Relaxed surfaces of Cs3Ir6SiGe5 (Imm2)

Miller indices refer to the conventional cell with roughly a = 4.1 Å, b = 12.3 Å, c = 14.7 Å. A slab's termination, or an adsorbate's site, needn't be the most stable one. Unless it was free, the lattice is the bulk crystal's, which may come from another functional.

A (001) slab (12 Cs, 20 Ge, 24 Ir and 4 Si atoms), relaxed in RPBE with the first 33 atoms held:
60
Lattice="8.3684 0 0 4.1842 12.538 0 0 0 31.6742" pbc="T T F"
Cs 4.184 4.237 7.324
Cs 8.368 8.301 7.324
Cs 0 0 7.37
Ge 2.093 2.143 9.472
Ge 6.275 2.143 9.472
Ge 2.092 6.269 9.452
Ge 6.276 6.269 9.452
Ge 6.278 10.395 9.472
Ge 10.459 10.395 9.472
Ir 2.092 0 10.761
Ir 6.276 0 10.761
Ir 4.184 2.108 10.811
Ir 8.368 2.108 10.811
Ir 2.092 4.197 10.826
Ir 6.276 4.197 10.826
Ir 4.184 6.269 10.799
Ir 8.368 6.269 10.799
Ir 6.276 8.341 10.826
Ir 10.46 8.341 10.826
Ir 4.184 10.43 10.811
Ir 8.368 10.43 10.811
Si 0 0 11.817
Si 4.184 0 11.817
Ge 4.184 4.207 12.17
Ge 8.368 4.207 12.17
Ge 4.184 8.331 12.17
Ge 8.368 8.331 12.17
Cs 2.092 2.065 14.55
Cs 6.276 2.065 14.55
Cs 6.276 10.473 14.55
Cs 10.46 10.473 14.55
Cs 2.092 6.269 14.625
Cs 6.276 6.269 14.625
Ge 0 0 17.102
Ge 4.184 0 17.073
Ge 4.184 4.104 17.098
Ge 8.368 4.103 17.063
Ge 4.185 8.435 17.063
Ge 8.369 8.434 17.098
Ir 4.184 6.271 18.328
Ir 8.368 6.267 18.328
Ir 2.094 0 18.438
Ir 6.274 0 18.438
Ir 2.087 4.148 18.411
Ir 6.28 4.148 18.412
Ir 6.272 8.39 18.412
Ir 10.465 8.39 18.411
Ir 4.184 2.065 18.461
Ir 8.369 2.074 18.461
Ir 4.184 10.464 18.461
Ir 8.368 10.473 18.461
Si 2.092 6.269 19.382
Si 6.276 6.269 19.382
Ge 2.093 2.064 19.817
Ge 6.276 2.064 19.817
Ge 6.277 10.474 19.817
Ge 10.46 10.474 19.817
Cs 8.368 4.281 21.755
Cs 4.184 8.257 21.755
Cs 4.184 0 21.959

A (001) slab with H added as an adsorbate (12 Cs, 20 Ge, 1 H, 24 Ir and 4 Si atoms), relaxed in RPBE with the first 33 atoms held:
61
Lattice="8.3684 0 0 4.1842 12.538 0 0 0 31.6742" pbc="T T F"
Cs 4.184 4.237 7.324
Cs 8.368 8.301 7.324
Cs 0 0 7.37
Ge 2.093 2.143 9.472
Ge 6.275 2.143 9.472
Ge 2.092 6.269 9.452
Ge 6.276 6.269 9.452
Ge 6.278 10.395 9.472
Ge 10.459 10.395 9.472
Ir 2.092 0 10.761
Ir 6.276 0 10.761
Ir 4.184 2.108 10.811
Ir 8.368 2.108 10.811
Ir 2.092 4.197 10.826
Ir 6.276 4.197 10.826
Ir 4.184 6.269 10.799
Ir 8.368 6.269 10.799
Ir 6.276 8.341 10.826
Ir 10.46 8.341 10.826
Ir 4.184 10.43 10.811
Ir 8.368 10.43 10.811
Si 0 0 11.817
Si 4.184 0 11.817
Ge 4.184 4.207 12.17
Ge 8.368 4.207 12.17
Ge 4.184 8.331 12.17
Ge 8.368 8.331 12.17
Cs 2.092 2.065 14.55
Cs 6.276 2.065 14.55
Cs 6.276 10.473 14.55
Cs 10.46 10.473 14.55
Cs 2.092 6.269 14.625
Cs 6.276 6.269 14.625
Ge 0 0 17.116
Ge 4.184 0 17.087
Ge 4.209 4.112 17.096
Ge 8.348 4.108 17.082
Ge 4.204 8.43 17.082
Ge 8.344 8.426 17.096
Ir 6.274 0.008 18.448
Ir 2.094 4.11 18.404
Ir 4.226 6.271 18.365
Ir 8.326 6.267 18.365
Ir 10.459 8.428 18.404
Ir 6.278 12.53 18.448
Ir 4.187 2.071 18.462
Ir 8.371 2.075 18.469
Ir 6.281 4.156 18.452
Ir 6.272 8.382 18.452
Ir 4.182 10.463 18.469
Ir 8.366 10.467 18.462
Si 2.092 6.269 19.206
Si 6.276 6.269 19.513
Ge 2.099 2.043 19.835
Ge 6.272 2.064 19.834
Ge 6.28 10.474 19.834
Ge 10.453 10.495 19.835
H 6.276 6.269 21.068
Cs 8.397 4.244 21.75
Cs 4.155 8.294 21.75
Cs 4.184 0 21.98

A (001) slab with H added as an adsorbate (12 Cs, 20 Ge, 1 H, 24 Ir and 4 Si atoms), relaxed in RPBE with the first 33 atoms held:
61
Lattice="8.3684 0 0 4.1842 12.538 0 0 0 31.6742" pbc="T T F"
Cs 4.184 0 7.237
Cs 8.368 4.247 7.409
Cs 4.184 8.291 7.409
Ge 2.093 2.059 9.381
Ge 6.275 2.059 9.381
Ge 6.277 10.479 9.381
Ge 10.459 10.479 9.381
Si 2.092 6.269 9.749
Si 6.276 6.269 9.749
Ir 4.184 2.072 10.738
Ir 8.368 2.072 10.738
Ir 4.184 10.466 10.738
Ir 8.368 10.466 10.738
Ir 2.092 0 10.765
Ir 6.276 0 10.765
Ir 2.092 4.161 10.753
Ir 6.276 4.161 10.753
Ir 4.184 6.269 10.804
Ir 8.368 6.269 10.804
Ir 6.276 8.377 10.753
Ir 10.46 8.377 10.753
Ge 0 0 12.108
Ge 4.184 0 12.108
Ge 4.184 4.127 12.081
Ge 8.368 4.127 12.081
Ge 4.184 8.411 12.081
Ge 8.368 8.411 12.081
Cs 2.092 6.269 14.55
Cs 6.276 6.269 14.55
Cs 2.092 2.065 14.625
Cs 6.276 2.065 14.625
Cs 6.276 10.473 14.625
Cs 10.46 10.473 14.625
Ge 4.186 4.19 17
Ge 8.37 4.21 17.004
Ge 4.178 8.327 17.004
Ge 8.375 8.344 17.007
Si 4.193 0 17.236
Si 8.361 0.006 17.604
Ir 2.092 4.19 18.35
Ir 6.275 8.3 18.346
Ir 4.181 2.085 18.354
Ir 8.372 2.153 18.424
Ir 6.28 4.194 18.352
Ir 4.193 6.261 18.357
Ir 8.364 6.276 18.361
Ir 10.463 8.356 18.356
Ir 4.144 10.388 18.426
Ir 8.407 10.451 18.363
Ir 2.148 0.03 18.452
Ir 10.405 12.531 18.466
Ge 6.303 10.382 19.587
Ge 6.246 2.157 19.722
Ge 2.097 6.267 19.696
Ge 6.275 6.253 19.74
Ge 2.122 2.169 19.754
Ge 10.429 10.382 19.795
H 6.304 10.362 21.206
Cs 0.013 0.013 21.793
Cs 4.177 4.26 21.882
Cs 8.384 8.236 21.865

A (001) slab with CO added as an adsorbate (1 C, 12 Cs, 20 Ge, 24 Ir, 1 O and 4 Si atoms), relaxed in RPBE with the first 33 atoms held:
62
Lattice="8.3684 0 0 4.1842 12.538 0 0 0 31.6742" pbc="T T F"
Cs 4.184 0 7.237
Cs 8.368 4.247 7.409
Cs 4.184 8.291 7.409
Ge 2.093 2.059 9.381
Ge 6.275 2.059 9.381
Ge 6.277 10.479 9.381
Ge 10.459 10.479 9.381
Si 2.092 6.269 9.749
Si 6.276 6.269 9.749
Ir 4.184 2.072 10.738
Ir 8.368 2.072 10.738
Ir 4.184 10.466 10.738
Ir 8.368 10.466 10.738
Ir 2.092 0 10.765
Ir 6.276 0 10.765
Ir 2.092 4.161 10.753
Ir 6.276 4.161 10.753
Ir 4.184 6.269 10.804
Ir 8.368 6.269 10.804
Ir 6.276 8.377 10.753
Ir 10.46 8.377 10.753
Ge 0 0 12.108
Ge 4.184 0 12.108
Ge 4.184 4.127 12.081
Ge 8.368 4.127 12.081
Ge 4.184 8.411 12.081
Ge 8.368 8.411 12.081
Cs 2.092 6.269 14.55
Cs 6.276 6.269 14.55
Cs 2.092 2.065 14.625
Cs 6.276 2.065 14.625
Cs 6.276 10.473 14.625
Cs 10.46 10.473 14.625
Ge 8.338 4.203 16.896
Ge 4.188 4.23 17.025
Ge 8.397 8.366 17.033
Ge 4.177 8.33 17.106
Si 8.393 12.529 17.281
Si 0.013 0.005 17.482
Ir 4.192 2.101 18.317
Ir 8.372 2.153 18.339
Ir 2.077 4.168 18.264
Ir 6.261 4.256 18.33
Ir 8.351 6.269 18.274
Ir 6.264 0.035 18.421
Ir 6.313 8.331 18.383
Ir 4.188 10.444 18.447
Ir 8.419 10.431 18.375
Ir 6.329 12.534 18.408
Ir 4.169 6.317 18.658
Ir 10.519 8.311 18.656
Ge 2.118 2.152 19.68
Ge 6.27 2.198 19.677
Ge 6.329 10.404 19.712
Ge 6.421 6.258 19.822
Ge 10.439 10.525 19.808
Ge 10.084 5.893 19.914
C 3.475 7.61 20.041
O 3.716 7.865 21.207
Cs 0.051 0.062 21.814
Cs 4.246 4.331 21.908
Cs 8.458 8.372 21.971

A (001) slab with CO added as an adsorbate (1 C, 12 Cs, 20 Ge, 24 Ir, 1 O and 4 Si atoms), relaxed in RPBE with the first 33 atoms held:
62
Lattice="8.3684 0 0 4.1842 12.538 0 0 0 31.6742" pbc="T T F"
Cs 4.184 4.237 7.324
Cs 8.368 8.301 7.324
Cs 0 0 7.37
Ge 2.093 2.143 9.472
Ge 6.275 2.143 9.472
Ge 2.092 6.269 9.452
Ge 6.276 6.269 9.452
Ge 6.278 10.395 9.472
Ge 10.459 10.395 9.472
Ir 2.092 0 10.761
Ir 6.276 0 10.761
Ir 4.184 2.108 10.811
Ir 8.368 2.108 10.811
Ir 2.092 4.197 10.826
Ir 6.276 4.197 10.826
Ir 4.184 6.269 10.799
Ir 8.368 6.269 10.799
Ir 6.276 8.341 10.826
Ir 10.46 8.341 10.826
Ir 4.184 10.43 10.811
Ir 8.368 10.43 10.811
Si 0 0 11.817
Si 4.184 0 11.817
Ge 4.184 4.207 12.17
Ge 8.368 4.207 12.17
Ge 4.184 8.331 12.17
Ge 8.368 8.331 12.17
Cs 2.092 2.065 14.55
Cs 6.276 2.065 14.55
Cs 6.276 10.473 14.55
Cs 10.46 10.473 14.55
Cs 2.092 6.269 14.625
Cs 6.276 6.269 14.625
Ge 12.528 12.535 17.014
Ge 4.175 0.028 17.129
Ge 8.438 4.106 17.101
Ge 4.15 8.429 17.055
Ge 8.416 8.417 17.053
Ge 4.135 4.093 17.176
Ir 6.288 8.451 18.35
Ir 6.252 0.05 18.432
Ir 8.356 2.064 18.407
Ir 6.311 4.075 18.408
Ir 8.5 6.238 18.358
Ir 4.106 6.297 18.381
Ir 10.466 8.375 18.434
Ir 4.189 10.481 18.422
Ir 8.362 10.462 18.426
Ir 6.26 12.515 18.394
Ir 4.159 2.138 18.772
Ir 2.15 4.176 18.769
Si 6.304 6.275 19.045
Si 10.46 6.393 19.7
Ge 6.287 10.485 19.827
Ge 10.464 10.499 19.769
Ge 6.408 2.025 19.941
Ge 1.735 1.703 20.05
C 3.502 3.468 20.132
O 3.772 3.768 21.278
Cs 4.253 8.295 21.784
Cs 8.37 4.336 21.88
Cs 4.242 0.016 22.021

A (001) slab with CO added as an adsorbate (1 C, 12 Cs, 20 Ge, 24 Ir, 1 O and 4 Si atoms), relaxed in RPBE with the first 33 atoms held:
62
Lattice="8.3684 0 0 4.1842 12.538 0 0 0 31.6742" pbc="T T F"
Cs 4.184 0 7.237
Cs 8.368 4.247 7.409
Cs 4.184 8.291 7.409
Ge 2.093 2.059 9.381
Ge 6.275 2.059 9.381
Ge 6.277 10.479 9.381
Ge 10.459 10.479 9.381
Si 2.092 6.269 9.749
Si 6.276 6.269 9.749
Ir 4.184 2.072 10.738
Ir 8.368 2.072 10.738
Ir 4.184 10.466 10.738
Ir 8.368 10.466 10.738
Ir 2.092 0 10.765
Ir 6.276 0 10.765
Ir 2.092 4.161 10.753
Ir 6.276 4.161 10.753
Ir 4.184 6.269 10.804
Ir 8.368 6.269 10.804
Ir 6.276 8.377 10.753
Ir 10.46 8.377 10.753
Ge 0 0 12.108
Ge 4.184 0 12.108
Ge 4.184 4.127 12.081
Ge 8.368 4.127 12.081
Ge 4.184 8.411 12.081
Ge 8.368 8.411 12.081
Cs 2.092 6.269 14.55
Cs 6.276 6.269 14.55
Cs 2.092 2.065 14.625
Cs 6.276 2.065 14.625
Cs 6.276 10.473 14.625
Cs 10.46 10.473 14.625
Ge 8.368 4.173 16.889
Ge 8.368 8.367 16.911
Ge 4.185 4.267 17.074
Ge 4.184 8.284 17.112
Si 4.184 0.025 17.301
Si 8.368 0.012 17.477
Ir 8.368 6.264 18.18
Ir 8.367 2.154 18.35
Ir 2.082 4.221 18.338
Ir 6.288 4.22 18.34
Ir 8.368 10.437 18.298
Ir 2.119 0.015 18.41
Ir 6.249 0.015 18.409
Ir 4.183 2.119 18.35
Ir 6.331 8.293 18.379
Ir 10.406 8.294 18.378
Ir 4.185 10.421 18.374
Ir 4.184 6.328 18.824
Ge 2.096 2.166 19.697
Ge 6.27 2.164 19.699
Ge 6.31 10.391 19.661
Ge 10.427 10.391 19.659
Ge 6.608 6.15 19.854
Ge 10.129 6.151 19.852
C 4.186 7.281 20.4
O 4.185 7.748 21.491
Cs 4.184 12.516 21.763
Cs 4.182 4.164 21.916
Cs 8.369 8.439 21.975

A (001) slab (12 Cs, 20 Ge, 24 Ir and 4 Si atoms), relaxed in RPBE with the first 33 atoms held:
60
Lattice="8.3684 0 0 4.1842 12.538 0 0 0 31.6742" pbc="T T F"
Cs 4.184 4.237 7.324
Cs 8.368 8.301 7.324
Cs 0 0 7.37
Ge 2.093 2.143 9.472
Ge 6.275 2.143 9.472
Ge 2.092 6.269 9.452
Ge 6.276 6.269 9.452
Ge 6.278 10.395 9.472
Ge 10.459 10.395 9.472
Ir 2.092 0 10.761
Ir 6.276 0 10.761
Ir 4.184 2.108 10.811
Ir 8.368 2.108 10.811
Ir 2.092 4.197 10.826
Ir 6.276 4.197 10.826
Ir 4.184 6.269 10.799
Ir 8.368 6.269 10.799
Ir 6.276 8.341 10.826
Ir 10.46 8.341 10.826
Ir 4.184 10.43 10.811
Ir 8.368 10.43 10.811
Si 0 0 11.817
Si 4.184 0 11.817
Ge 4.184 4.207 12.17
Ge 8.368 4.207 12.17
Ge 4.184 8.331 12.17
Ge 8.368 8.331 12.17
Cs 2.092 2.065 14.55
Cs 6.276 2.065 14.55
Cs 6.276 10.473 14.55
Cs 10.46 10.473 14.55
Cs 2.092 6.269 14.625
Cs 6.276 6.269 14.625
Ge 4.184 -0.001 17.072
Ge 4.171 4.094 17.106
Ge 8.384 4.094 17.07
Ge 4.167 8.443 17.065
Ge 8.38 8.442 17.1
Ge 4.184 12.537 17.096
Ir 4.148 6.271 18.316
Ir 8.401 6.266 18.315
Ir 2.092 0 18.437
Ir 6.282 4.117 18.399
Ir 2.089 4.156 18.431
Ir 6.269 8.418 18.395
Ir 10.462 8.378 18.426
Ir 10.459 12.533 18.437
Ir 4.185 2.057 18.465
Ir 8.368 2.066 18.462
Ir 4.183 10.469 18.46
Ir 8.365 10.477 18.463
Si 6.275 6.268 19.235
Si 10.458 6.268 19.46
Ge 6.277 2.046 19.829
Ge 2.092 2.059 19.816
Ge 6.274 10.486 19.828
Ge 10.458 10.473 19.813
Cs 8.357 4.271 21.74
Cs 4.192 8.262 21.738
Cs 8.368 12.535 21.964
